Relaxed structures: Rb2MgCl2Br2

In Rb2MgCl2Br2, every Mg atom was replaced by Ca or Zn. Each began in the structure of Rb2MgCl2Br2, and the atoms and the lattice relaxed within its symmetry.

Rb2MgCl2Br2 (I4/mmm), relaxed in SCAN+rVV10 (VASP):
{"group": "I4/mmm", "cell": {"a": 4.975, "c": 16.824}, "sites": [["Br", "4e", 0, 0, 0.159], ["Cl", "4c", 0, 0.5, 0], ["Mg", "2a", 0, 0, 0], ["Rb", "4e", 0, 0, 0.3612]]}

Rb2MgCl2Br2 (I4/mmm), relaxed in r2SCAN+rVV10 (VASP):
{"group": "I4/mmm", "cell": {"a": 4.982, "c": 16.853}, "sites": [["Br", "4e", 0, 0, 0.159], ["Cl", "4c", 0, 0.5, 0], ["Mg", "2a", 0, 0, 0], ["Rb", "4e", 0, 0, 0.3613]]}

Rb2MgCl2Br2 (I4/mmm), relaxed in HISS (our DFT code):
{"group": "I4/mmm", "cell": {"a": 5.027, "c": 17.048}, "sites": [["Br", "4e", 0, 0, 0.1568], ["Cl", "4c", 0, 0.5, 0], ["Mg", "2a", 0, 0, 0], ["Rb", "4e", 0, 0, 0.3613]]}

Rb2MgCl2Br2 (I4/mmm), relaxed in LDA (CP2K):
{"group": "I4/mmm", "cell": {"a": 4.946, "c": 16.535}, "sites": [["Br", "4e", 0, 0, 0.1608], ["Cl", "4c", 0, 0.5, 0], ["Mg", "2a", 0, 0, 0], ["Rb", "4e", 0, 0, 0.3623]]}

Rb2CaCl2Br2 (I4/mmm), relaxed in SCAN+rVV10 (VASP):
{"group": "I4/mmm", "cell": {"a": 5.293, "c": 17.172}, "sites": [["Br", "4e", 0, 0, 0.1668], ["Ca", "2a", 0, 0, 0], ["Cl", "4c", 0, 0.5, 0], ["Rb", "4e", 0, 0, 0.3623]]}

Rb2CaCl2Br2 (I4/mmm), relaxed in r2SCAN+rVV10 (VASP):
{"group": "I4/mmm", "cell": {"a": 5.291, "c": 17.2}, "sites": [["Br", "4e", 0, 0, 0.1665], ["Ca", "2a", 0, 0, 0], ["Cl", "4c", 0, 0.5, 0], ["Rb", "4e", 0, 0, 0.3622]]}

Rb2CaCl2Br2 (I4/mmm), relaxed in HSE06 (VASP):
{"group": "I4/mmm", "cell": {"a": 5.369, "c": 17.53}, "sites": [["Br", "4e", 0, 0, 0.1648], ["Ca", "2a", 0, 0, 0], ["Cl", "4c", 0, 0.5, 0], ["Rb", "4e", 0, 0, 0.3602]]}

Rb2ZnCl2Br2 (I4/mmm), unstable to distortion according to a learned potential, relaxed in SCAN+rVV10 (VASP):
{"group": "I4/mmm", "cell": {"a": 4.981, "c": 16.464}, "sites": [["Br", "4e", 0, 0, 0.1564], ["Cl", "4c", 0, 0.5, 0], ["Rb", "4e", 0, 0, 0.3636], ["Zn", "2a", 0, 0, 0]]}

Rb2ZnCl2Br2 (I4/mmm), unstable to distortion according to a learned potential, relaxed in r2SCAN+rVV10 (VASP):
{"group": "I4/mmm", "cell": {"a": 4.988, "c": 16.497}, "sites": [["Br", "4e", 0, 0, 0.1566], ["Cl", "4c", 0, 0.5, 0], ["Rb", "4e", 0, 0, 0.3636], ["Zn", "2a", 0, 0, 0]]}

Rb2ZnCl2Br2 (I4/mmm), unstable to distortion according to a learned potential, relaxed in HISS (our DFT code):
{"group": "I4/mmm", "cell": {"a": 5.056, "c": 16.629}, "sites": [["Br", "4e", 0, 0, 0.1534], ["Cl", "4c", 0, 0.5, 0], ["Rb", "4e", 0, 0, 0.3648], ["Zn", "2a", 0, 0, 0]]}

Rb2ZnCl2Br2 (I4/mmm), unstable to distortion according to a learned potential, relaxed in HSE06 (VASP):
{"group": "I4/mmm", "cell": {"a": 5.092, "c": 16.74}, "sites": [["Br", "4e", 0, 0, 0.1533], ["Cl", "4c", 0, 0.5, 0], ["Rb", "4e", 0, 0, 0.3648], ["Zn", "2a", 0, 0, 0]]}

Rb2ZnCl2Br2 (I4/mmm), unstable to distortion according to a learned potential, relaxed in LDA (CP2K):
{"group": "I4/mmm", "cell": {"a": 4.896, "c": 16.234}, "sites": [["Br", "4e", 0, 0, 0.1569], ["Cl", "4c", 0, 0.5, 0], ["Rb", "4e", 0, 0, 0.3639], ["Zn", "2a", 0, 0, 0]]}
